Relaxed structures: La4Cu3S4O4

One point defect at a time was put into La4Cu3S4O4: O vacancy (site 1 of 2); Cu vacancy (site 1 of 2); La interstitial. The perfect cell has 30 atoms. Its lattice was held, and the atoms relaxed.

La4Cu3S4O4 (Fmm2), relaxed in r2SCAN:
{"group": "Fmm2", "cell": {"a": 8.008, "b": 8.008, "c": 16.637}, "sites": [["Cu", "4a", 0, 0, 0.0001], ["Cu", "8b", 0.25, 0.25, 0.5], ["La", "8c", 0, 0.2491, 0.8255], ["La", "8d", 0.2491, 0, 0.1745], ["O", "4a", 0, 0, 0.2511], ["O", "4a", 0, 0, 0.7489], ["O", "8b", 0.25, 0.25, 0.25], ["S", "8c", 0, 0.2461, 0.0758], ["S", "8d", 0.2459, 0, 0.9242]]}

La4Cu3S4O4 (started in Fmm2), relaxed in PBEsol (doubtful: it relaxed to a cell whose proportions differ from the given one's by over 8%):
{"group": "I-42m", "cell": {"a": 5.604, "c": 16.323}, "sites": [["Cu", "2a", 0, 0, 0], ["Cu", "4c", 0, 0.5, 0], ["La", "8i", 0.2489, 0.2489, 0.1733], ["O", "4d", 0, 0.5, 0.25], ["O", "4e", 0, 0, 0.251], ["S", "8i", 0.2473, 0.2473, 0.9238]]}

La4Cu3S4O4 (Fmm2), relaxed in r2SCAN+D3(BJ):
{"group": "Fmm2", "cell": {"a": 7.978, "b": 7.978, "c": 16.457}, "sites": [["Cu", "4a", 0, 0, 0.0001], ["Cu", "8b", 0.25, 0.25, 0.5], ["La", "8c", 0, 0.2494, 0.8263], ["La", "8d", 0.2494, 0, 0.1737], ["O", "4a", 0, 0, 0.251], ["O", "4a", 0, 0, 0.749], ["O", "8b", 0.25, 0.25, 0.25], ["S", "8c", 0, 0.2471, 0.0758], ["S", "8d", 0.2469, 0, 0.9242]]}

A neutral O vacancy (site 1 of 2) in La4Cu3S4O4 (Fmm2), 30-atom cell, relaxed in r2SCAN:
29
Lattice="5.6626 5.6626 0 5.6626 -5.6626 0 2.8313 2.8313 -8.3187" pbc="T T T"
Cu 8.494 0 -8.309
Cu 11.325 2.831 -8.287
Cu 8.494 5.663 -8.307
S 7.066 1.451 -6.965
S 12.773 1.456 -7.003
S 4.259 4.211 -6.965
S 9.877 4.206 -7.003
La 4.171 1.34 -5.612
La 7.154 4.322 -5.612
La 7.121 -1.394 -5.392
La 9.867 1.394 -5.392
O 8.494 5.663 -4.258
O 5.671 0.186 -4.178
O 11.325 2.831 -4.163
O 5.655 5.476 -4.178
O 8.494 0 -4.061
O 3.025 2.826 -4.138
O 8.3 2.836 -4.138
La 4.223 -1.378 -2.931
La 1.44 1.378 -2.931
La 9.836 -1.332 -2.703
La 7.152 1.332 -2.703
S 7.058 -1.405 -1.313
S 4.302 1.405 -1.347
S 9.93 1.405 -1.313
S 7.023 4.258 -1.347
Cu 2.831 0 -0.051
Cu 5.717 -5.584 -0.009
Cu 5.609 -0.079 -0.009

A neutral O vacancy (site 1 of 2) in La4Cu3S4O4 (Fmm2), 30-atom cell, relaxed in PBEsol (doubtful: it relaxed to a cell whose proportions differ from the given one's by over 8%):
29
Lattice="5.604 5.604 0 5.604 -5.604 0 2.802 2.802 -8.1614" pbc="T T T"
Cu 8.406 0 -8.147
Cu 11.208 2.802 -8.137
Cu 8.406 5.604 -8.15
S 12.634 1.436 -6.869
S 9.782 4.168 -6.869
S 6.987 1.431 -6.837
S 4.221 4.173 -6.837
La 4.13 1.331 -5.518
La 7.078 4.273 -5.518
La 7.048 -1.382 -5.309
La 9.764 1.382 -5.309
O 8.406 5.604 -4.173
O 5.613 0.178 -4.098
O 2.987 2.797 -4.062
O 8.221 2.807 -4.062
O 11.208 2.802 -4.084
O 5.595 5.426 -4.098
O 8.406 0 -3.989
La 4.183 -1.364 -2.857
La 1.421 1.364 -2.857
La 9.738 -1.32 -2.64
La 7.074 1.32 -2.64
S 6.99 -1.399 -1.287
S 4.252 1.396 -1.324
S 9.822 1.399 -1.287
S 6.956 4.208 -1.324
Cu 5.646 -5.538 -0.006
Cu 5.562 -0.066 -0.006
Cu 2.802 0 -0.048

A neutral O vacancy (site 1 of 2) in La4Cu3S4O4 (Fmm2), 30-atom cell, relaxed in r2SCAN+D3(BJ):
29
Lattice="5.6415 5.6415 0 5.6415 -5.6415 0 2.8207 2.8207 -8.2284" pbc="T T T"
Cu 8.462 0 -8.217
Cu 11.283 2.821 -8.199
Cu 8.462 5.641 -8.216
S 7.033 1.44 -6.89
S 12.719 1.448 -6.929
S 4.25 4.202 -6.89
S 9.847 4.193 -6.929
La 4.16 1.336 -5.558
La 7.123 4.305 -5.558
La 7.092 -1.387 -5.347
La 9.832 1.387 -5.347
O 8.462 5.641 -4.208
O 5.65 0.185 -4.131
O 3.014 2.816 -4.095
O 8.269 2.826 -4.095
O 11.283 2.821 -4.118
O 5.633 5.457 -4.131
O 8.462 0 -4.02
La 4.207 -1.376 -2.886
La 1.435 1.376 -2.886
La 9.8 -1.332 -2.667
La 7.124 1.332 -2.667
S 7.035 -1.408 -1.298
S 4.28 1.405 -1.332
S 9.89 1.408 -1.298
S 7.003 4.237 -1.332
Cu 2.821 0 -0.051
Cu 5.693 -5.563 -0.008
Cu 5.59 -0.078 -0.008

A neutral Cu vacancy (site 1 of 2) in La4Cu3S4O4 (Fmm2), 30-atom cell, relaxed in r2SCAN:
{"group": "Amm2", "cell": {"a": 8.008, "b": 8.008, "c": 16.637}, "sites": [["Cu", "2b", 0.5, 0, 0.4999], ["Cu", "8f", 0.2405, 0.2387, 0.0001], ["La", "4c", 0.2456, 0, 0.175], ["La", "4c", 0.2464, 0, 0.6731], ["La", "4d", 0, 0.2461, 0.8276], ["La", "4e", 0.5, 0.2469, 0.8246], ["O", "2a", 0, 0, 0.2541], ["O", "2a", 0, 0, 0.7504], ["O", "2b", 0.5, 0, 0.2485], ["O", "2b", 0.5, 0, 0.747], ["O", "8f", 0.2489, 0.2495, 0.75], ["S", "4c", 0.25, 0, 0.9235], ["S", "4c", 0.253, 0, 0.429], ["S", "4d", 0, 0.248, 0.076], ["S", "4e", 0.5, 0.2476, 0.571]]}

A neutral Cu vacancy (site 1 of 2) in La4Cu3S4O4 (Fmm2), 30-atom cell, relaxed in PBEsol (doubtful: it relaxed to a cell whose proportions differ from the given one's by over 8%):
{"group": "Amm2", "cell": {"a": 7.925, "b": 7.925, "c": 16.323}, "sites": [["Cu", "2b", 0.5, 0, 0.5001], ["Cu", "8f", 0.2421, 0.2405, 0.9999], ["La", "4c", 0.2458, 0, 0.8262], ["La", "4c", 0.2466, 0, 0.3281], ["La", "4d", 0, 0.2462, 0.1713], ["La", "4e", 0.5, 0.2471, 0.1742], ["O", "2a", 0, 0, 0.2495], ["O", "2a", 0, 0, 0.7462], ["O", "2b", 0.5, 0, 0.2529], ["O", "2b", 0.5, 0, 0.7514], ["O", "8f", 0.2488, 0.2495, 0.25], ["S", "4c", 0.2505, 0, 0.0763], ["S", "4c", 0.2517, 0, 0.5717], ["S", "4d", 0, 0.2484, 0.9243], ["S", "4e", 0.5, 0.2489, 0.4282]]}

A neutral Cu vacancy (site 1 of 2) in La4Cu3S4O4 (Fmm2), 30-atom cell, relaxed in r2SCAN+D3(BJ):
{"group": "Amm2", "cell": {"a": 7.978, "b": 7.978, "c": 16.457}, "sites": [["Cu", "2b", 0.5, 0, 0.5001], ["Cu", "8f", 0.2411, 0.2393, 0.9999], ["La", "4c", 0.2458, 0, 0.8259], ["La", "4c", 0.2463, 0, 0.3277], ["La", "4d", 0, 0.2464, 0.1716], ["La", "4e", 0.5, 0.2469, 0.1747], ["O", "2a", 0, 0, 0.2494], ["O", "2a", 0, 0, 0.746], ["O", "2b", 0.5, 0, 0.2531], ["O", "2b", 0.5, 0, 0.7515], ["O", "8f", 0.2489, 0.2495, 0.25], ["S", "4c", 0.2503, 0, 0.0763], ["S", "4c", 0.2522, 0, 0.5712], ["S", "4d", 0, 0.2482, 0.9243], ["S", "4e", 0.5, 0.2486, 0.4287]]}

A neutral La interstitial in La4Cu3S4O4 (Fmm2), 30-atom cell, relaxed in r2SCAN:
31
Lattice="5.6626 5.6626 0 5.6626 -5.6626 0 2.8313 2.8313 -8.3187" pbc="T T T"
Cu 8.704 -0.069 -8.253
La 5.667 0.99 -8.318
Cu 14.056 2.797 -8.281
Cu 5.669 5.471 -8.308
S 4.305 3.993 -7.054
S 9.929 4.397 -7.07
S 12.635 1.367 -7.012
S 7.659 1.469 -6.737
La 7.134 -1.434 -5.45
La 10.041 1.393 -5.368
La 7.078 4.195 -5.373
La 4.139 1.384 -5.323
O 5.738 -2.842 -4.174
O 5.7 -0.019 -4.248
O 8.492 -0.018 -4.17
O 5.629 2.78 -4.196
O 8.422 -2.882 -4.14
O 8.525 2.823 -4.103
O 5.657 5.623 -4.145
O 8.449 5.618 -4.101
La 4.348 -1.436 -3.005
La 7.053 1.401 -2.968
La 9.78 -1.453 -2.943
La 1.381 1.351 -2.847
S 6.496 4.235 -1.578
S 7.183 -1.429 -1.309
S 4.168 1.17 -1.291
S 9.915 1.575 -1.221
Cu 5.472 2.706 -0.055
Cu 5.756 0.016 -0.049
Cu 8.492 0.129 -0.011

A neutral La interstitial in La4Cu3S4O4 (Fmm2), 30-atom cell, relaxed in PBEsol (doubtful: it relaxed to a cell whose proportions differ from the given one's by over 8%):
31
Lattice="5.604 5.604 0 5.604 -5.604 0 2.802 2.802 -8.1614" pbc="T T T"
La 5.609 0.51 -8.152
Cu 5.608 5.473 -8.157
Cu 8.618 -0.005 -8.112
Cu 2.837 2.723 -8.088
S 12.524 1.396 -6.852
S 4.245 4.076 -6.867
S 9.712 4.208 -6.897
S 7.439 1.479 -6.615
La 7.062 -1.413 -5.34
La 4.121 1.403 -5.267
La 9.888 1.392 -5.288
La 6.996 4.179 -5.306
O 5.616 -0.006 -4.161
O 5.658 -2.793 -4.086
O 8.366 -2.827 -4.061
O 8.401 -0.005 -4.071
O 5.576 2.775 -4.116
O 5.6 5.59 -4.072
O 8.381 5.589 -4.054
O 8.43 2.808 -4.027
La 4.271 -1.397 -2.915
La 6.97 1.395 -2.888
La 9.733 -1.416 -2.848
La 1.385 1.366 -2.788
S 6.585 4.236 -1.549
S 7.083 -1.388 -1.319
S 4.152 1.282 -1.32
S 9.91 1.406 -1.24
Cu 5.575 -0.038 -0.087
Cu 8.397 0.078 -0.001
Cu 5.404 2.756 -0.039

A neutral La interstitial in La4Cu3S4O4 (Fmm2), 30-atom cell, relaxed in r2SCAN+D3(BJ):
31
Lattice="5.6415 5.6415 0 5.6415 -5.6415 0 2.8207 2.8207 -8.2284" pbc="T T T"
Cu 8.676 -0.047 -8.162
La 5.646 0.845 -8.225
Cu 5.647 5.469 -8.22
Cu 8.408 8.406 -8.177
S 4.29 4.011 -6.962
S 9.857 4.338 -6.978
S 12.595 1.374 -6.929
S 7.59 1.477 -6.657
La 7.111 -1.428 -5.397
La 4.127 1.387 -5.279
La 9.994 1.393 -5.322
La 7.048 4.187 -5.329
O 5.675 -0.016 -4.205
O 8.396 -2.863 -4.095
O 5.714 -2.825 -4.129
O 8.461 -0.013 -4.12
O 5.608 2.776 -4.149
O 8.493 2.816 -4.053
O 5.634 5.61 -4.103
O 8.42 5.604 -4.062
La 4.325 -1.425 -2.961
La 9.755 -1.44 -2.894
La 7.023 1.397 -2.925
La 1.38 1.354 -2.805
S 6.517 4.232 -1.571
S 7.147 -1.414 -1.304
S 4.156 1.201 -1.297
S 9.91 1.523 -1.219
Cu 5.694 -0.001 -0.063
Cu 5.445 2.716 -0.055
Cu 8.458 0.128 -0.008
